Relaxed surfaces of RuInGa2 (P42/mnm)

Miller indices refer to the conventional cell with roughly a = 6.8 Å, c = 6.7 Å. A slab's termination, or an adsorbate's site, needn't be the most stable one. Unless it was free, the lattice is the bulk crystal's, which may come from another functional.

A (111) slab (24 Ga, 12 In and 12 Ru atoms), relaxed in r2SCAN+rVV10 with the first 16 atoms held:
48
Lattice="9.3661 0 0 4.3866 8.2754 0 0 0 25.2168" pbc="T T F"
Ga 12.456 7.495 11.067
In 5.276 0.357 11.215
In 2.786 4.495 11.215
Ga 2.483 1.494 11.363
Ga 7.166 2.625 12.137
Ga 5.675 5.102 12.137
Ru 8.236 4.956 12.403
Ga 10.358 6.233 12.911
Ru 6.999 0.312 13.143
In 9.959 3.175 13.143
Ru 3.553 6.038 13.143
In 7.469 7.312 13.143
Ga 0.194 0.117 13.376
Ru 2.316 1.393 13.884
Ga 4.877 1.248 14.15
Ga 3.386 3.724 14.15
In 9.728 3.023 7.066
In 7.227 7.18 7.066
Ga 2.685 1.616 7.22
Ga 7.593 4.569 7.736
Ga 11.55 5.214 8.484
Ga 10.016 7.763 8.484
Ru 12.421 7.474 8.696
In 7.483 1.749 8.897
In 5.05 5.793 8.897
Ga 0.842 0.507 9.132
Ru 3.487 0.374 9.304
Ru 1.964 2.906 9.304
Ga 4.554 2.74 9.436
Ru 6.684 4.022 10.011
Ga 9.232 3.806 10.297
Ga 7.686 6.375 10.297
Ga 8.175 4.919 14.872
In 7.589 1.951 15.071
In 5.279 5.791 15.071
Ga 11.909 7.166 15.234
Ga 2.832 -0.001 16.008
Ga 1.326 2.503 16.008
Ru 3.949 2.376 16.181
Ru 8.597 3.536 16.889
Ru 7.151 5.939 16.889
Ga 6.012 3.618 17.085
In 5.393 0.484 17.315
In 2.954 4.538 17.315
Ga 9.717 5.847 17.33
Ru 11.924 7.175 17.626
Ga 8.394 1.218 17.712
Ga 5.008 6.846 17.712

A (001) slab (32 Ga, 16 In and 16 Ru atoms), relaxed in r2SCAN+rVV10 with the first 24 atoms held:
64
Lattice="6.8293 0 0 0 13.6586 0 0 0 27.2396" pbc="T T F"
In 3.415 0 12.087
Ru 1.052 1.052 12.087
In 0 3.415 12.087
Ru 5.777 5.777 12.087
In 3.415 6.829 12.087
Ru 1.052 7.881 12.087
In 0 10.244 12.087
Ru 5.777 12.607 12.087
Ga 5.807 1.022 13.62
Ga 1.022 5.807 13.62
Ga 5.807 7.851 13.62
Ga 1.022 12.637 13.62
Ga 2.393 2.393 13.76
Ga 4.437 4.437 13.76
Ga 2.393 9.222 13.76
Ga 4.437 11.266 13.76
In 3.415 0 15.292
Ru 4.466 2.363 15.292
In 0 3.415 15.292
Ru 2.363 4.466 15.292
In 3.415 6.829 15.292
Ru 4.466 9.192 15.292
In 0 10.244 15.292
Ru 2.363 11.296 15.292
Ga 2.347 9.398 7.457
Ga 4.483 11.09 7.457
Ga 2.42 2.18 7.785
Ga 4.409 4.649 7.785
Ga 5.31 7.045 7.982
Ga 1.519 13.443 7.982
In 2.488 6.928 8.411
In 4.341 13.56 8.411
In 0 3.415 8.504
In 0 10.244 8.504
Ru 4.424 9.076 8.949
Ru 2.405 11.412 8.949
Ru 4.494 2.444 9.048
Ru 2.336 4.385 9.048
Ga 2.376 9.212 10.421
Ga 4.454 11.276 10.421
Ga 2.419 2.356 10.52
Ga 4.411 4.473 10.52
Ga 5.863 1.07 10.562
Ga 0.966 5.759 10.562
Ga 5.801 7.88 10.619
Ga 1.028 12.608 10.619
Ga 2.43 2.427 16.929
Ga 4.4 4.402 16.929
Ga 2.429 9.258 16.93
Ga 4.401 11.23 16.93
Ga 5.695 1.132 16.969
Ga 1.134 5.697 16.969
Ga 5.697 7.964 16.969
Ga 1.132 12.524 16.969
Ru 0.956 0.956 18.304
Ru 5.873 5.873 18.304
Ru 0.958 7.786 18.306
Ru 5.872 12.701 18.306
In 0 3.415 18.743
In 3.416 6.831 18.747
In 0 10.244 18.746
In 3.414 13.657 18.747
Ga 6.827 6.831 20.3
Ga 0.002 13.656 20.3

A (212) slab (40 Ga, 20 In and 20 Ru atoms), relaxed in r2SCAN+rVV10 with the first 24 atoms held:
80
Lattice="9.3661 0 0 4.3866 14.4361 0 0 0 25.4749" pbc="T T F"
Ga 11.552 7.381 10.809
Ga 9.263 0.129 10.906
Ru 7.94 10.938 10.867
In 2.786 0.961 11.632
In 4.98 8.179 11.632
Ga 5.675 1.793 12.358
Ru 2.019 5.42 12.397
Ga 7.773 8.978 12.455
Ga 6.869 12.545 12.576
Ru 8.236 1.723 12.654
In 7.469 4.192 12.737
Ga 4.58 5.294 12.673
In 9.663 11.41 12.737
Ga 0.992 3.09 12.802
Ru 6.702 6.66 12.821
Ga 12.456 10.275 12.899
Ga 11.552 13.842 13.02
Ru 3.553 2.964 13.078
Ga 9.263 6.591 13.117
In 0.593 0.205 13.843
In 2.786 7.423 13.843
Ga 5.675 8.254 14.569
Ru 11.385 11.882 14.608
Ga 3.386 1.003 14.666
In 7.333 2.338 7.263
In 2.552 5.712 7.628
Ga 8.98 6.831 7.957
Ga 12.206 10.078 7.96
In 4.571 12.313 8.036
Ga 9.983 3.423 8.165
Ga 5.186 4.44 8.208
Ru 6.447 6.616 8.226
Ru 3.023 3.18 8.346
Ga 12.145 14.33 8.374
Ru 11.057 8.017 8.535
Ga 7.169 11.728 8.585
Ru 7.842 4.54 8.705
Ga 2.086 0.96 8.794
Ga 4.281 7.826 8.757
In 7.288 9.028 8.933
In 4.978 1.613 9.171
Ga 9.996 9.711 10.071
Ru 6.313 13.391 10.178
Ga 7.753 2.584 10.281
In 9.777 5.228 10.362
In 11.773 12.143 10.433
Ga 8.931 13.272 10.388
Ga 6.854 6.13 10.482
Ru 3.257 9.693 10.484
Ru 6.686 0.215 10.605
Ga 3.035 3.817 10.671
Ga 5.365 11.015 10.709
Ga 2.515 4.558 14.801
Ga 4.61 11.739 14.801
Ru 8.245 8.124 14.918
Ga 8.068 2.238 14.991
In 5.207 3.279 15.019
Ru 6.716 13.135 14.957
Ga 10.37 9.503 15.076
In 7.574 10.67 15.075
Ga 9.32 13.137 15.229
Ga 7.159 5.802 15.283
Ru 3.6 9.43 15.365
In 9.874 6.637 16.368
In 12.402 13.746 16.365
Ru 7.081 3.773 16.711
Ga 3.428 7.411 16.72
Ga 1.364 0.552 16.785
Ru 3.921 0.163 16.992
Ga 11.73 10.975 16.992
Ru 2.577 5.157 17.134
Ga 7.1 8.389 17.055
Ru 8.523 1.758 17.253
Ga 9.873 3.812 17.307
Ga 5.056 5.022 17.29
Ga 6.016 1.419 17.441
Ga 6.84 12.554 17.41
In 5.185 10.331 17.492
In 3.196 2.605 17.722
In 9.846 12.642 18.073

A (112) slab (32 Ga, 16 In and 16 Ru atoms), relaxed in r2SCAN+rVV10 with the first 26 atoms held:
64
Lattice="9.6581 0 0 0 11.5915 0 0 0 25.1013" pbc="T T F"
Ru 0 9.873 10.703
Ga 1.445 0.368 11.157
Ga 8.213 0.368 11.157
In 2.415 3.305 11.215
In 7.244 3.305 11.215
In 2.415 9.101 11.215
In 7.244 9.101 11.215
Ga 3.384 6.241 11.274
Ga 6.274 6.241 11.274
Ru 4.829 8.328 11.728
Ga 0 4.96 11.956
Ga 4.829 10.833 12.073
Ru 3.342 1.293 12.551
Ru 6.317 1.293 12.551
Ga 4.829 3.345 13.028
Ga 0 9.218 13.145
Ru 4.829 5.849 13.373
Ga 3.384 7.936 13.828
Ga 6.274 7.936 13.828
Ga 1.445 2.218 13.944
Ga 8.213 2.218 13.944
In 2.415 5.077 13.886
In 7.244 5.077 13.886
In 2.415 10.873 13.886
In 7.244 10.873 13.886
Ru 0 4.305 14.398
Ru 6.115 9.581 7.528
Ga 5.13 0.121 7.857
Ga 0.061 5.949 7.944
In 7.468 1.763 8.128
In 7.308 7.296 8.075
In 2.379 1.484 8.226
Ru 4.838 2.508 8.247
In 2.249 7.677 8.345
Ga 1.152 10.258 8.511
Ga 3.323 4.383 8.629
Ga 6.283 4.409 8.658
Ga 8.03 10.469 8.665
Ru 0.023 0.784 9.132
Ga 0.055 3.326 9.305
Ga 4.904 8.881 9.361
Ru 1.521 5.404 9.898
Ru 8.163 5.371 9.89
Ga 9.588 7.4 10.439
Ga 4.847 1.676 10.495
Ga 4.812 0.91 14.606
Ga 0.07 6.778 14.663
Ru 1.495 8.807 15.211
Ru 8.137 8.774 15.203
Ga 4.754 5.296 15.74
Ga 9.603 10.852 15.797
Ru 9.635 1.802 15.969
Ga 1.628 3.708 16.436
Ga 3.375 9.768 16.443
Ga 6.335 9.795 16.472
Ga 8.506 3.919 16.59
In 7.409 6.501 16.756
Ru 4.82 0.078 16.854
In 7.279 1.102 16.875
In 2.19 0.823 16.973
In 2.35 6.882 17.027
Ga 4.528 2.465 17.244
Ga 9.597 8.229 17.157
Ru 3.543 4.597 17.573
